Relaxed surfaces of AlZr3N2 (P63/mmc)

Miller indices refer to the conventional cell with roughly a = 3.2 Å, c = 19.8 Å. A slab's termination, or an adsorbate's site, needn't be the most stable one. Unless it was free, the lattice is the bulk crystal's, which may come from another functional.

A (10-10) slab (8 Al, 16 N and 24 Zr atoms), relaxed in r2SCAN:
48
Lattice="3.2266 0 0 0 19.8191 0 0 0 28.9717" pbc="T T F"
Al 0 4.955 8.011
Zr 1.613 2.548 8.579
Zr 1.613 7.362 8.579
N 0 1.225 9.318
N 0 8.685 9.318
Zr 1.613 0.063 10.39
Al 1.613 4.955 10.381
Zr 1.613 9.847 10.39
Zr 0 2.666 11.213
Zr 0 7.243 11.213
N 0 11.261 11.222
N 0 18.467 11.222
N 1.613 1.297 12.151
N 1.613 8.613 12.151
Zr 1.613 12.476 12.156
Zr 1.613 17.253 12.156
Zr 0 0.016 13.141
Al 0 4.955 13.066
Zr 0 9.893 13.141
Al 0 14.864 13.147
Zr 1.613 2.633 13.98
Zr 1.613 7.277 13.98
N 1.613 11.265 13.959
N 1.613 18.464 13.959
N 0 1.355 15.012
N 0 8.554 15.012
Zr 0 12.542 14.992
Zr 0 17.186 14.992
Al 1.613 4.955 15.825
Zr 1.613 9.926 15.83
Zr 1.613 19.803 15.83
Al 1.613 14.864 15.905
Zr 0 2.566 16.816
Zr 0 7.343 16.816
N 0 11.206 16.82
N 0 18.522 16.82
N 1.613 1.352 17.75
N 1.613 8.558 17.75
Zr 1.613 12.576 17.759
Zr 1.613 17.153 17.759
Zr 0 9.972 18.582
Al 0 14.864 18.591
Zr 0 19.756 18.582
N 1.613 11.135 19.654
N 1.613 18.594 19.654
Zr 0 12.457 20.393
Zr 0 17.271 20.393
Al 1.613 14.864 20.96

A (10-18) slab (12 Al, 24 N and 36 Zr atoms), relaxed in r2SCAN:
72
Lattice="3.2266 0 0 0 29.8752 0 0 0 25.7595" pbc="T T F"
Zr 0 9.954 7.586
Zr 0 2.416 7.799
N 1.613 11.473 7.798
N 0 0.434 8.26
Zr 0 13.05 8.253
N 1.613 14.636 8.379
Al 0 5.336 8.456
Zr 0 28.139 8.521
N 0 25.886 8.744
Zr 0 16.075 8.848
Zr 0 23.807 8.809
Al 0 19.787 8.87
Zr 1.613 7.784 9.301
Zr 1.613 0.633 9.744
N 0 9.432 9.671
N 1.613 28.281 10.01
Al 1.613 3.529 10.14
Zr 1.613 10.972 10.089
Al 1.613 18.066 10.232
Zr 1.613 26.051 10.244
N 0 12.565 10.352
N 1.613 23.801 10.372
Zr 1.613 21.501 10.483
Zr 1.613 14.17 10.718
Zr 0 5.784 11.295
N 1.613 7.359 11.597
Zr 0 28.415 11.641
Zr 0 8.917 11.887
Al 0 16.314 11.89
N 0 26.185 11.859
Zr 0 23.908 11.983
Al 0 1.504 12.09
Zr 0 19.405 12.234
N 0 21.683 12.153
N 1.613 10.507 12.276
Zr 0 12.117 12.588
Zr 1.613 3.725 13.172
N 0 5.334 13.484
Zr 1.613 26.311 13.526
N 1.613 24.034 13.606
Al 1.613 14.338 13.67
Zr 1.613 21.809 13.777
Zr 1.613 6.925 13.873
N 1.613 19.532 13.901
Al 1.613 29.403 13.87
Zr 1.613 17.302 14.118
N 0 8.482 14.163
Zr 1.613 10.057 14.464
Zr 0 1.671 15.041
Zr 0 24.215 15.277
N 1.613 3.277 15.408
N 0 21.915 15.387
Zr 0 19.666 15.515
Al 0 27.65 15.527
Al 0 12.313 15.62
Zr 0 4.869 15.671
N 0 17.436 15.749
Zr 0 15.208 16.015
N 1.613 6.41 16.089
Zr 0 8.057 16.459
Al 1.613 25.93 16.889
Zr 1.613 29.642 16.911
N 1.613 19.83 17.015
Zr 1.613 21.91 16.951
Zr 1.613 17.578 17.239
Al 1.613 10.506 17.303
N 0 1.205 17.381
Zr 1.613 2.791 17.506
N 1.613 15.407 17.499
N 0 4.369 17.961
Zr 1.613 13.426 17.96
Zr 1.613 5.888 18.173

A (10-15) slab (10 Al, 20 N and 30 Zr atoms), relaxed in r2SCAN with the first 22 atoms held:
60
Lattice="3.2266 0 0 1.6133 24.2488 0 0 0 25.8484" pbc="T T F"
Al 1.613 21.858 10.926
Zr 1.613 3.269 11.497
Al 3.227 8.929 12.068
N 1.613 1.127 12.266
Zr 3.227 5.97 12.261
Zr 1.613 11.351 12.636
N 3.227 12.983 12.646
Zr 1.613 14.589 12.639
N 3.227 16.194 12.631
Zr 1.613 17.826 12.642
N 3.227 3.802 13.012
Zr 3.227 23.207 13.016
Al 3.227 20.248 13.21
Zr 3.227 1.659 13.781
Al 1.613 7.319 14.352
Zr 1.613 4.36 14.545
N 1.613 23.765 14.55
Zr 3.227 9.741 14.92
N 1.613 11.373 14.93
Zr 3.227 12.979 14.923
N 1.613 14.584 14.915
Zr 3.227 16.216 14.926
Zr 3.227 8.978 7.725
Al 3.227 12.013 7.688
N 1.613 4.155 7.928
N 3.227 16.153 8.036
N 3.227 19.369 7.987
Zr 1.613 14.627 8.134
Zr 1.613 20.878 8.135
Zr 1.613 17.796 8.182
Zr 1.613 2.257 8.528
N 3.227 7.14 8.589
Al 3.227 23.24 8.836
Zr 3.227 4.984 9.002
Al 1.613 10.522 9.756
N 3.227 2.745 9.963
Zr 1.613 7.601 9.994
N 1.613 14.596 10.348
N 1.613 17.791 10.349
Zr 3.227 12.96 10.397
Zr 3.227 16.18 10.394
Zr 3.227 19.429 10.369
Zr 3.227 0.541 10.737
N 1.613 5.426 10.684
N 1.613 2.194 15.323
Zr 1.613 21.619 15.346
Al 1.613 18.667 15.579
Zr 1.613 0.023 16.046
Al 3.227 5.917 16.445
Zr 3.227 2.601 16.808
N 3.227 22.167 16.861
Zr 1.613 11.363 17.11
Zr 1.613 8.284 17.155
Zr 1.613 14.528 17.151
N 3.227 9.792 17.304
N 3.227 13.014 17.261
N 3.227 0.582 17.487
Al 3.227 17.122 17.634
Zr 3.227 20.141 17.715
Zr 1.613 22.843 18.248

A (10-14) slab (10 Al, 20 N and 30 Zr atoms), relaxed in r2SCAN:
60
Lattice="3.2266 0 0 0 22.7537 0 0 0 26.6959" pbc="T T F"
N 1.613 9.189 7.668
Zr 0 4.481 8.104
N 0 20.219 8.268
Zr 1.613 21.734 8.27
Zr 1.613 7.276 8.411
Zr 0 9.973 8.634
Al 0 12.99 8.638
N 0 17.028 8.624
Zr 1.613 18.678 8.609
Al 0 1.381 8.76
Zr 1.613 15.542 8.864
N 1.613 5.125 9.418
N 0 7.96 9.848
Zr 1.613 3.093 10.484
Zr 0 20.502 10.628
Al 1.613 11.569 10.826
N 1.613 18.874 10.763
Zr 0 5.841 10.851
Al 1.613 0.19 11.001
Zr 0 17.285 10.982
N 1.613 15.685 11.055
Zr 1.613 8.632 11.319
Zr 0 14.063 11.293
N 0 3.818 11.924
N 1.613 6.575 12.324
Zr 0 1.746 12.917
Zr 1.613 19.145 13.03
N 0 17.51 13.206
Zr 1.613 4.514 13.348
Al 0 10.176 13.314
Zr 1.613 15.89 13.348
Al 0 21.605 13.382
N 0 14.271 13.49
Zr 1.613 12.636 13.665
Zr 0 7.281 13.779
N 1.613 2.452 14.372
N 0 5.209 14.772
Zr 1.613 0.395 15.377
Zr 0 17.717 15.403
N 1.613 16.096 15.641
Al 1.613 8.837 15.695
Zr 0 14.495 15.714
Zr 0 3.186 15.845
N 1.613 12.907 15.933
Al 1.613 20.211 15.87
Zr 0 11.278 16.067
Zr 1.613 5.934 16.212
N 0 1.067 16.848
N 1.613 3.902 17.277
Zr 1.613 16.239 17.832
Al 0 7.646 17.936
Zr 1.613 13.103 18.087
N 0 14.753 18.072
Al 0 18.79 18.058
Zr 0 21.808 18.062
Zr 1.613 1.751 18.285
Zr 1.613 10.047 18.426
N 0 11.562 18.428
Zr 0 4.546 18.592
N 1.613 22.592 19.028

A (20-21) slab (16 Al, 32 N and 48 Zr atoms), relaxed in r2SCAN with the first 54 atoms held:
96
Lattice="3.2266 0 0 1.6133 39.7366 0 0 0 29.9363" pbc="T T F"
N 1.613 0.977 11.889
Zr 1.613 29.459 12.03
N 3.227 18.203 12.17
N 1.613 8.253 12.402
Zr 3.227 22.149 12.448
Al 1.613 34.401 12.378
Zr 1.613 12.199 12.68
Zr 1.613 39.344 12.726
Zr 3.227 26.752 12.773
Zr 1.613 16.801 13.005
Al 3.227 4.55 13.075
N 3.227 30.698 13.051
N 1.613 20.747 13.283
Zr 3.227 9.492 13.423
N 3.227 37.973 13.564
Zr 1.613 2.183 13.842
Al 3.227 14.435 13.772
N 1.613 28.023 13.796
Zr 3.227 19.377 14.12
Zr 1.613 31.969 14.074
Zr 1.613 6.785 14.166
N 1.613 10.731 14.444
Zr 1.613 36.571 14.398
Al 3.227 24.32 14.469
N 3.227 0.781 14.677
Zr 3.227 29.262 14.817
N 1.613 18.007 14.957
N 3.227 8.056 15.19
Zr 1.613 21.953 15.235
Al 3.227 34.205 15.165
Zr 3.227 12.002 15.468
Zr 3.227 39.147 15.514
Zr 1.613 26.555 15.56
Zr 3.227 16.605 15.792
N 1.613 30.501 15.838
Al 1.613 4.353 15.862
N 3.227 20.551 16.07
Zr 1.613 9.296 16.211
N 1.613 37.777 16.351
Zr 3.227 1.986 16.629
Al 1.613 14.238 16.559
N 3.227 27.826 16.583
Zr 1.613 19.181 16.908
Zr 3.227 31.772 16.861
Zr 3.227 6.589 16.954
N 3.227 10.535 17.232
Zr 3.227 36.375 17.186
Al 1.613 24.123 17.256
N 1.613 0.584 17.464
Zr 1.613 29.066 17.604
N 3.227 17.81 17.745
N 1.613 7.86 17.977
Zr 3.227 21.756 18.023
Al 1.613 34.008 17.953
Al 3.227 4.928 8.021
Zr 1.613 2.486 8.409
Zr 1.613 7.285 8.751
N 3.227 1.117 9.036
Al 3.227 24.681 9.414
N 3.227 8.556 9.58
Zr 1.613 22.249 9.805
Zr 3.226 39.609 10.017
Zr 1.613 27.034 10.138
Al 1.613 4.748 10.392
N 3.227 20.869 10.439
Zr 1.614 9.649 10.725
N 1.613 38.133 10.73
N 3.227 28.333 10.934
Zr 3.226 2.396 11.052
Zr 3.227 6.98 11.37
Zr 1.613 19.629 11.421
Zr 3.227 36.881 11.605
N 3.227 11.006 11.653
Al 1.613 24.511 11.787
Zr 1.613 38.894 18.213
Zr 1.613 11.827 18.261
Zr 3.227 26.447 18.353
Zr 1.613 16.406 18.587
N 3.226 30.293 18.622
Zr 3.227 9.173 18.917
N 1.614 20.432 18.876
Al 3.226 14.059 19.247
N 3.226 37.664 19.194
N 1.613 27.586 19.397
Zr 3.227 18.958 19.601
Zr 1.613 31.584 19.66
Zr 1.613 36.288 19.844
N 1.613 10.265 20.062
Zr 3.226 28.936 20.319
Al 3.226 33.932 20.476
N 1.613 17.713 20.582
Zr 3.227 11.542 20.887
Zr 3.227 16.337 21.223
N 1.613 30.035 21.478
Al 1.613 13.9 21.618
Zr 3.226 31.29 22.198

A (10-11) slab (8 Al, 16 N and 24 Zr atoms), relaxed in r2SCAN with the first 24 atoms held:
48
Lattice="3.2266 0 0 1.6133 20.0151 0 0 0 28.9739" pbc="T T F"
N 3.227 10.588 12.064
Zr 1.613 19.235 12.342
N 1.613 7.867 12.621
Al 3.227 4.126 13.034
N 3.227 17.81 13.082
Zr 1.613 11.784 13.173
Zr 1.613 1.712 13.634
Zr 3.227 9.032 13.726
Zr 1.613 16.353 13.817
Zr 1.613 6.28 14.278
N 3.227 0.255 14.369
Al 3.227 13.939 14.417
N 1.613 10.197 14.831
Zr 3.227 18.845 15.109
N 3.227 7.477 15.388
Al 1.613 3.736 15.801
N 1.613 17.419 15.849
Zr 3.227 11.394 15.94
Zr 3.227 1.321 16.401
Zr 1.613 8.642 16.493
Zr 3.227 15.963 16.584
Zr 3.227 5.89 17.045
N 3.227 19.88 17.136
Al 1.613 13.548 17.184
Al 3.227 4.844 8.002
Zr 1.613 2.388 8.229
N 3.227 0.978 8.766
Zr 1.613 7.137 8.899
Zr 3.227 19.684 9.657
N 3.227 8.344 9.818
N 1.613 18.162 10.265
Al 1.613 4.506 10.357
Zr 3.227 2.116 10.863
Zr 1.613 9.362 11.033
Zr 3.227 16.857 11.058
Zr 3.227 6.661 11.501
N 1.613 0.646 11.599
Al 1.613 14.39 11.791
N 3.227 9.777 17.593
Zr 1.613 18.404 17.785
N 1.613 7.007 18.16
Zr 1.613 10.993 18.716
N 3.227 17.106 18.678
Zr 3.227 8.283 19.175
Zr 1.613 15.688 19.23
Al 3.227 13.286 19.692
N 1.613 9.305 20.406
Zr 3.227 10.507 21.22

A (10-12) slab (8 Al, 16 N and 24 Zr atoms), relaxed in r2SCAN:
48
Lattice="3.2266 0 0 0 20.592 0 0 0 28.0915" pbc="T T F"
Zr 1.613 6.631 7.746
N 0 7.719 8.685
Al 1.613 3.784 8.94
Zr 0 1.374 9.05
N 1.613 20.495 9.407
Zr 1.613 8.572 10.032
Zr 0 19.087 10.11
Zr 0 5.898 10.215
N 1.613 17.501 10.525
Zr 0 16.105 11.134
N 0 9.687 11.196
Al 0 3.231 11.414
N 1.613 6.955 11.474
Zr 1.613 0.794 11.625
Al 1.613 13.583 11.558
N 0 19.807 12.122
Zr 1.613 10.71 12.33
Zr 0 7.949 12.728
Zr 1.613 18.309 12.748
Zr 1.613 5.199 12.941
N 0 16.784 13.195
N 1.613 9.087 13.853
Al 0 12.776 13.948
Zr 1.613 15.297 13.865
Al 1.613 2.508 14.144
N 0 6.196 14.238
Zr 0 20.578 14.226
N 1.613 19.092 14.897
Zr 0 10.085 15.151
Zr 0 17.566 15.343
Zr 1.613 7.335 15.363
Zr 0 4.573 15.761
N 1.613 16.068 15.97
Al 0 1.7 16.534
Zr 0 14.489 16.467
N 0 8.328 16.618
Al 1.613 12.052 16.677
N 1.613 5.596 16.895
Zr 1.613 19.771 16.958
N 0 18.374 17.566
Zr 1.613 9.386 17.877
Zr 1.613 16.788 17.981
Zr 0 6.711 18.059
N 0 15.38 18.684
Zr 1.613 13.91 19.041
Al 0 11.5 19.152
N 1.613 7.564 19.407
Zr 0 8.652 20.345

A (0001) slab (2 Al, 4 N and 6 Zr atoms), relaxed in r2SCAN with the first 5 atoms held:
12
Lattice="3.2266 0 0 -1.6133 2.7943 0 0 0 32.5121" pbc="T T F"
Zr 0 0 12.455
N 0 1.863 13.763
Zr 1.613 0.931 15.102
Al 0 0 17.41
Zr 1.613 0.931 19.717
Al 0 0 7.539
Zr 0 1.863 9.778
N 1.613 0.931 11.142
N 0 1.863 21.057
Zr 0 0 22.372
N 1.613 0.931 23.66
Zr 0 1.863 25.003

A (10-16) slab (10 Al, 20 N and 30 Zr atoms), relaxed in r2SCAN with the first 22 atoms held:
60
Lattice="3.2266 0 0 0 25.9595 0 0 0 25.2454" pbc="T T F"
N 0 1.754 10.788
Zr 1.613 6.579 11.21
Al 1.613 9.544 11.277
Al 0 22.523 11.277
Zr 0 25.488 11.345
N 1.613 4.353 11.767
Zr 0 11.907 12.056
N 1.613 13.531 12.21
Zr 1.613 2.151 12.344
Zr 0 15.131 12.344
N 1.613 16.731 12.478
Zr 0 18.356 12.632
N 1.613 25.909 12.922
Zr 0 4.774 13.343
Al 0 7.739 13.411
Al 1.613 20.719 13.411
Zr 1.613 23.683 13.479
N 0 2.548 13.9
Zr 1.613 10.102 14.19
N 0 11.726 14.344
Zr 0 0.347 14.478
Zr 1.613 13.326 14.478
N 1.613 7.688 7.656
Zr 0 15.603 7.915
N 1.613 17.131 7.945
N 1.613 20.333 8.133
Zr 1.613 5.689 8.173
Zr 0 18.756 8.203
Zr 0 21.824 8.403
N 1.613 3.507 8.797
Zr 0 8.304 8.755
Zr 1.613 1.462 9.252
Al 0 11.239 9.295
Al 1.613 24.099 9.318
N 0 6.163 9.628
Zr 1.613 13.692 9.881
N 0 15.361 10.065
Zr 0 3.946 10.228
Zr 1.613 16.933 10.269
N 0 18.545 10.357
Zr 1.613 20.171 10.504
N 0 14.914 14.628
Zr 1.613 16.542 14.726
N 0 24.07 15.046
Al 1.613 6.263 15.26
Zr 1.613 3.018 15.473
Al 0 18.925 15.594
Zr 0 21.852 15.6
N 1.613 0.743 16.033
Zr 0 8.459 16.326
Zr 0 11.543 16.52
N 1.613 9.941 16.584
Zr 1.613 24.347 16.584
N 1.613 13.149 16.815
Zr 0 14.696 16.84
Al 0 4.875 16.929
N 1.613 22.247 17.058
Zr 0 1.132 17.431
Al 1.613 17.267 17.504
Zr 1.613 20.329 17.758

A (10-17) slab (12 Al, 24 N and 36 Zr atoms), relaxed in r2SCAN with the first 26 atoms held:
72
Lattice="3.2266 0 0 1.6133 27.8461 0 0 0 26.526" pbc="T T F"
Zr 3.227 3.127 11.071
N 3.227 0.888 11.478
Zr 1.613 12.876 11.531
Al 1.613 23.521 11.568
N 3.227 14.484 11.809
Zr 1.613 26.472 11.863
Zr 1.613 16.069 12.065
Zr 1.613 5.666 12.268
N 3.227 17.654 12.321
Al 1.613 8.617 12.562
Zr 1.613 19.262 12.599
N 1.613 3.404 12.652
Zr 1.613 1.164 13.059
Zr 3.227 10.913 13.52
N 3.227 26.771 13.467
Al 3.227 21.558 13.557
N 1.613 12.521 13.798
Zr 3.227 24.509 13.851
Zr 3.227 14.106 14.054
Zr 3.227 3.703 14.256
N 1.613 15.691 14.31
N 3.227 1.441 14.641
Al 3.227 6.654 14.551
Zr 3.227 17.299 14.588
Zr 1.613 27.048 15.048
N 1.613 24.808 15.455
N 3.227 4.524 7.693
Zr 1.613 16.879 7.684
N 3.227 18.405 7.827
Zr 3.227 2.566 7.997
Zr 1.613 19.997 8.213
N 3.227 21.59 8.249
Zr 1.613 9.338 8.273
Al 1.613 26.649 8.281
Zr 1.613 23.048 8.608
Al 1.613 12.288 8.737
N 1.613 7.385 8.834
Zr 1.613 5.183 8.891
N 1.613 2.839 9.486
Zr 3.227 14.801 9.501
N 1.613 16.462 9.806
Al 3.227 25.149 9.843
Zr 1.613 0.506 9.901
Zr 3.227 18.015 10.13
Zr 3.227 7.609 10.291
N 1.613 19.625 10.34
Al 3.227 10.541 10.534
N 3.227 5.369 10.611
Zr 3.227 21.246 10.62
Zr 1.613 8.917 15.508
Al 1.613 19.621 15.637
N 3.227 10.536 15.779
Zr 1.613 22.573 15.887
Zr 1.613 12.146 15.987
Zr 1.613 1.767 16.259
Al 1.613 5.041 16.254
N 3.227 13.7 16.311
Zr 1.613 15.355 16.621
N 3.227 27.323 16.653
Zr 3.227 25.077 17.014
Al 3.227 17.811 17.405
Zr 3.227 7.114 17.521
N 3.227 22.868 17.473
Al 3.227 3.545 17.821
N 1.613 8.575 17.879
Zr 3.227 10.167 17.91
Zr 3.227 20.733 17.976
Zr 1.613 27.491 18.177
N 1.613 11.759 18.292
Zr 3.227 13.289 18.43
N 1.613 25.404 18.519
Zr 1.613 23.313 18.953

A (1 0 -1 11) slab (14 Al, 28 N and 42 Zr atoms), relaxed in r2SCAN with the first 33 atoms held:
84
Lattice="3.2266 0 0 1.6133 36.5733 0 0 0 25.3013" pbc="T T F"
N 3.227 9.883 10.825
Zr 3.227 20.938 10.781
N 3.227 23.229 10.897
Zr 3.227 25.504 10.987
N 1.613 4.551 11.15
N 3.227 27.778 11.077
Zr 3.227 30.07 11.193
Zr 1.613 11.392 11.446
Al 1.613 15.774 11.366
Zr 3.227 6.043 11.744
Zr 1.613 0.694 12.043
Al 3.227 32.886 12.123
N 1.613 7.535 12.339
Zr 1.613 18.589 12.295
N 1.613 20.881 12.412
Zr 1.613 23.155 12.501
N 1.613 25.43 12.591
N 3.227 2.203 12.664
Zr 1.613 27.722 12.708
Al 3.227 13.425 12.88
Zr 3.227 9.044 12.96
Zr 1.613 3.695 13.259
Al 1.613 30.537 13.637
Zr 1.613 34.919 13.557
Zr 3.227 16.241 13.809
N 3.227 5.186 13.853
N 3.227 18.532 13.926
Zr 3.227 20.807 14.016
N 3.227 23.081 14.106
Zr 3.227 25.373 14.222
N 3.227 36.428 14.178
Al 1.613 11.077 14.394
Zr 1.613 6.695 14.474
Zr 3.227 7.764 7.655
Al 3.227 3.118 7.764
Zr 3.227 25.824 7.814
N 3.227 27.916 7.987
N 1.613 9.215 8.106
N 3.227 15.004 8.08
Zr 3.227 30.229 8.09
Zr 3.227 34.487 8.055
N 3.227 32.44 8.165
Zr 1.613 16.174 8.387
Al 1.613 19.71 8.748
Zr 3.227 10.696 8.83
Zr 1.613 5.31 8.926
Al 1.613 0.949 9.098
Zr 1.613 23.3 9.235
N 1.613 12.196 9.271
N 1.613 25.593 9.381
Zr 1.613 27.876 9.474
N 3.227 6.909 9.617
N 1.613 30.145 9.568
Zr 3.227 13.685 9.718
Zr 1.613 32.409 9.657
Al 3.227 17.965 10.024
Zr 1.613 8.374 10.287
Al 1.613 35.22 10.532
Zr 3.227 3.035 10.581
Zr 3.227 1.354 14.702
Al 3.227 28.446 15.015
Zr 3.227 32.591 15.074
Zr 1.613 13.885 15.313
N 1.613 2.832 15.385
N 1.613 16.15 15.425
Zr 1.613 18.425 15.53
N 1.613 20.709 15.621
N 1.613 34.091 15.676
Zr 1.613 23.01 15.771
Al 3.227 8.801 15.904
Zr 3.227 4.432 16.091
Al 1.613 26.597 16.184
Zr 3.227 35.64 16.273
Zr 1.613 30.284 16.569
N 3.227 13.863 16.821
N 3.227 0.549 16.854
Zr 3.227 11.819 16.917
Zr 3.227 16.065 16.896
N 3.227 18.389 17.011
Zr 3.227 20.485 17.18
Al 1.613 6.605 17.275
N 3.227 31.622 17.261
Zr 1.613 2.021 17.352
Zr 1.613 33.112 17.614

A (10-19) slab (12 Al, 24 N and 36 Zr atoms), relaxed in r2SCAN with the first 27 atoms held:
72
Lattice="3.2266 0 0 1.6133 32.0199 0 0 0 24.9452" pbc="T T F"
Zr 1.613 23.241 10.527
N 3.227 24.782 10.978
Al 1.613 30.697 10.959
Zr 3.227 10.699 11.165
N 3.227 8.406 11.266
Zr 3.227 17.944 11.33
Zr 3.227 6.134 11.392
N 3.227 3.861 11.517
Zr 1.613 26.343 11.453
Zr 3.227 1.569 11.618
Al 3.227 13.59 11.824
N 1.613 19.505 11.806
Zr 3.227 21.046 12.256
N 1.613 22.587 12.707
Al 3.227 28.503 12.689
Zr 1.613 8.504 12.895
N 1.613 6.212 12.996
Zr 1.613 3.939 13.121
Zr 1.613 15.75 13.059
N 1.613 1.666 13.247
Zr 3.227 24.148 13.183
Zr 3.227 31.394 13.348
N 3.227 17.31 13.535
Al 1.613 11.395 13.554
Zr 1.613 18.851 13.986
N 3.227 20.393 14.437
Al 1.613 26.308 14.418
Zr 3.227 14.776 7.614
N 3.227 29.623 7.752
N 3.227 12.751 7.914
Al 3.227 2.211 8.008
Zr 3.227 22.382 7.985
Zr 1.613 30.82 7.951
Zr 3.227 10.559 8.052
Zr 3.227 6.132 8.207
N 3.227 8.228 8.176
N 1.613 23.876 8.312
Al 3.227 17.686 8.476
Zr 3.227 25.42 8.908
N 1.613 26.943 9.209
Zr 1.613 12.867 9.407
Al 1.613 0.674 9.471
N 1.613 10.612 9.536
Zr 1.613 20.106 9.532
Zr 3.227 28.478 9.514
Zr 1.613 8.359 9.66
N 1.613 6.084 9.751
Zr 1.613 3.77 9.859
Al 1.613 15.748 10.02
N 3.227 21.711 10.054
Zr 3.227 6.313 14.656
N 3.227 3.982 14.754
Zr 3.227 13.568 14.79
Zr 3.227 1.706 14.854
Zr 1.613 22 14.97
N 1.613 31.464 14.971
Al 3.227 9.487 15.075
Zr 1.613 29.207 15.076
N 1.613 15.124 15.249
Zr 3.227 16.723 15.704
Al 3.227 24.406 16.025
N 1.613 18.248 16.166
N 1.613 1.838 16.334
Zr 1.613 3.937 16.3
Al 1.613 7.842 16.439
Zr 3.227 31.516 16.445
Zr 1.613 11.413 16.501
Zr 3.227 19.775 16.525
N 3.227 29.33 16.581
Zr 3.227 27.304 16.859
N 3.227 12.805 17.067
Zr 1.613 14.325 17.269
